Relaxed structures: Sc2InN

Films of Sc2InN with (10-10) faces were cut to different thicknesses. Each has the bulk's composition, and bare surfaces. Indices refer to the conventional cell of the ordered crystal (P63/mmc). The in-plane lattice was held at the bulk's, and all atoms relaxed.

Sc2InN (P63/mmc), relaxed in PBEsol:
{"group": "P6_3/mmc", "cell": {"a": 3.234, "c": 14.778}, "sites": [["In", "2c", "1/3", "2/3", 0.25], ["N", "2a", 0, 0, 0], ["Sc", "4f", "1/3", "2/3", 0.5805]]}

The (10-10) surface of Sc2InN (P63/mmc), 5.6 Å film, relaxed in r2SCAN:
16
Lattice="3.2675 0 0 0 14.8358 0 0 0 17.6676" pbc="T T F"
In 0 3.709 5.517
Sc 0 9.322 7.126
Sc 0 12.932 7.126
N 1.634 8.005 7.588
N 1.634 14.248 7.588
Sc 0 0.958 7.923
Sc 0 6.46 7.923
In 1.634 3.709 8.209
In 0 11.127 9.458
Sc 1.634 8.376 9.744
Sc 1.634 13.878 9.744
N 0 0.587 10.08
N 0 6.83 10.08
Sc 1.634 1.904 10.542
Sc 1.634 5.514 10.542
In 1.634 11.127 12.151

The (10-10) surface of Sc2InN (P63/mmc), 5.6 Å film, relaxed in PBEsol:
16
Lattice="3.2338 0 0 0 14.7778 0 0 0 17.6676" pbc="T T F"
In 0 3.694 5.6
Sc 0 9.259 7.125
Sc 0 12.907 7.125
N 1.617 7.952 7.578
N 1.617 14.214 7.578
Sc 0 0.953 7.935
Sc 0 6.435 7.935
In 1.617 3.694 8.263
In 0 11.083 9.404
Sc 1.617 8.342 9.732
Sc 1.617 13.824 9.732
N 0 0.563 10.09
N 0 6.825 10.09
Sc 1.617 1.87 10.542
Sc 1.617 5.518 10.542
In 1.617 11.083 12.068

The (10-10) surface of Sc2InN (P63/mmc), 8.4 Å film, relaxed in r2SCAN:
24
Lattice="3.2675 0 0 0 14.8358 0 0 0 20.4682" pbc="T T F"
In 0 3.709 6.292
Sc 0 9.021 6.742
Sc 0 13.232 6.742
N 1.634 7.85 7.428
N 1.634 14.403 7.428
Sc 0 0.993 8.162
Sc 0 6.425 8.162
In 0 11.127 8.772
In 1.634 3.709 8.989
Sc 1.634 8.686 9.486
Sc 1.634 13.568 9.486
N 0 0 10.234
N 0 7.418 10.234
Sc 1.634 1.268 10.982
Sc 1.634 6.15 10.982
In 1.634 11.127 11.479
In 0 3.709 11.696
Sc 0 8.411 12.306
Sc 0 13.843 12.306
N 1.634 0.433 13.04
N 1.634 6.985 13.04
Sc 0 1.603 13.726
Sc 0 5.814 13.726
In 0 11.127 14.176

The (10-10) surface of Sc2InN (P63/mmc), 8.4 Å film, relaxed in PBEsol:
24
Lattice="3.2338 0 0 0 14.7778 0 0 0 20.4682" pbc="T T F"
In 0 3.694 6.351
Sc 0 8.938 6.763
Sc 0 13.229 6.763
N 1.617 7.78 7.445
N 1.617 14.387 7.445
Sc 0 0.989 8.208
Sc 0 6.4 8.208
In 0 11.083 8.733
In 1.617 3.694 9.027
Sc 1.617 8.652 9.485
Sc 1.617 13.515 9.485
N 0 0 10.234
N 0 7.389 10.234
Sc 1.617 1.263 10.984
Sc 1.617 6.126 10.984
In 1.617 11.083 11.441
In 0 3.694 11.736
Sc 0 8.378 12.26
Sc 0 13.789 12.26
N 1.617 0.391 13.023
N 1.617 6.998 13.023
Sc 0 1.549 13.705
Sc 0 5.84 13.705
In 0 11.083 14.117

The (10-10) surface of Sc2InN (P63/mmc), 11.2 Å film, relaxed in r2SCAN:
32
Lattice="3.2675 0 0 0 14.8358 0 0 0 23.2687" pbc="T T F"
In 0 3.709 6.415
Sc 0 8.776 6.652
Sc 0 13.478 6.652
N 1.634 7.7 7.402
N 1.634 14.554 7.402
Sc 0 1.08 8.265
Sc 0 6.338 8.265
In 0 11.127 8.439
In 1.634 3.709 9.16
Sc 1.634 8.683 9.376
Sc 1.634 13.57 9.376
N 0 7.439 10.229
N 0 14.815 10.229
Sc 1.634 1.19 11.096
Sc 1.634 6.228 11.096
In 1.634 11.127 11.312
In 0 3.709 11.957
Sc 0 8.608 12.172
Sc 0 13.646 12.172
N 1.634 0.021 13.04
N 1.634 7.397 13.04
Sc 0 1.266 13.892
Sc 0 6.152 13.892
In 0 11.127 14.109
In 1.634 3.709 14.83
Sc 1.634 8.498 15.004
Sc 1.634 13.756 15.004
N 0 0.282 15.867
N 0 7.136 15.867
Sc 1.634 1.358 16.616
Sc 1.634 6.06 16.616
In 1.634 11.127 16.854

The (10-10) surface of Sc2InN (P63/mmc), 11.2 Å film, relaxed in PBEsol:
32
Lattice="3.2338 0 0 0 14.7778 0 0 0 23.2687" pbc="T T F"
In 0 3.694 6.472
Sc 0 8.729 6.695
Sc 0 13.437 6.695
N 1.617 7.648 7.437
N 1.617 14.519 7.437
Sc 0 1.068 8.307
Sc 0 6.321 8.307
In 0 11.083 8.473
In 1.617 3.694 9.195
Sc 1.617 8.648 9.399
Sc 1.617 13.518 9.399
N 0 7.411 10.242
N 0 14.756 10.242
Sc 1.617 1.18 11.104
Sc 1.617 6.209 11.104
In 1.617 11.083 11.311
In 0 3.694 11.958
Sc 0 8.569 12.165
Sc 0 13.598 12.165
N 1.617 0.022 13.027
N 1.617 7.367 13.027
Sc 0 1.26 13.87
Sc 0 6.129 13.87
In 0 11.083 14.073
In 1.617 3.694 14.796
Sc 1.617 8.456 14.962
Sc 1.617 13.71 14.962
N 0 0.259 15.831
N 0 7.13 15.831
Sc 1.617 1.34 16.573
Sc 1.617 6.048 16.573
In 1.617 11.083 16.796

The (10-10) surface of Sc2InN (P63/mmc), 14.0 Å film, relaxed in r2SCAN:
40
Lattice="3.2675 0 0 0 14.8358 0 0 0 26.0693" pbc="T T F"
In 0 3.709 6.417
Sc 0 8.754 6.61
Sc 0 13.5 6.61
N 1.634 7.685 7.384
N 1.634 14.569 7.384
Sc 0 1.098 8.25
Sc 0 6.32 8.25
In 0 11.127 8.371
In 1.634 3.709 9.176
Sc 1.634 8.669 9.342
Sc 1.634 13.585 9.342
N 0 7.432 10.208
N 0 14.822 10.208
Sc 1.634 1.189 11.107
Sc 1.634 6.229 11.107
In 1.634 11.127 11.212
In 0 3.709 12.005
Sc 0 8.626 12.134
Sc 0 13.628 12.134
N 1.634 0 13.035
N 1.634 7.418 13.035
Sc 0 1.208 13.935
Sc 0 6.21 13.935
In 0 11.127 14.064
In 1.634 3.709 14.858
Sc 1.634 8.606 14.963
Sc 1.634 13.647 14.963
N 0 0.014 15.861
N 0 7.404 15.861
Sc 1.634 1.251 16.727
Sc 1.634 6.167 16.727
In 1.634 11.127 16.893
In 0 3.709 17.698
Sc 0 8.516 17.819
Sc 0 13.738 17.819
N 1.634 0.267 18.685
N 1.634 7.151 18.685
Sc 0 1.336 19.46
Sc 0 6.082 19.46
In 0 11.127 19.653

The (10-10) surface of Sc2InN (P63/mmc), 14.0 Å film, relaxed in PBEsol:
40
Lattice="3.2338 0 0 0 14.7778 0 0 0 26.0693" pbc="T T F"
In 0 3.694 6.505
Sc 0 8.693 6.676
Sc 0 13.473 6.676
N 1.617 7.622 7.438
N 1.617 14.545 7.438
Sc 0 1.09 8.314
Sc 0 6.299 8.314
In 0 11.083 8.402
In 1.617 3.694 9.233
Sc 1.617 8.634 9.381
Sc 1.617 13.533 9.381
N 0 7.403 10.241
N 0 14.764 10.241
Sc 1.617 1.179 11.133
Sc 1.617 6.21 11.133
In 1.617 11.083 11.233
In 0 3.694 12.022
Sc 0 8.586 12.138
Sc 0 13.581 12.138
N 1.617 0 13.035
N 1.617 7.389 13.035
Sc 0 1.197 13.932
Sc 0 6.192 13.932
In 0 11.083 14.047
In 1.617 3.694 14.836
Sc 1.617 8.568 14.937
Sc 1.617 13.599 14.937
N 0 0.014 15.828
N 0 7.375 15.828
Sc 1.617 1.245 16.689
Sc 1.617 6.144 16.689
In 1.617 11.083 16.837
In 0 3.694 17.668
Sc 0 8.479 17.756
Sc 0 13.688 17.756
N 1.617 0.233 18.631
N 1.617 7.156 18.631
Sc 0 1.304 19.393
Sc 0 6.084 19.393
In 0 11.083 19.564
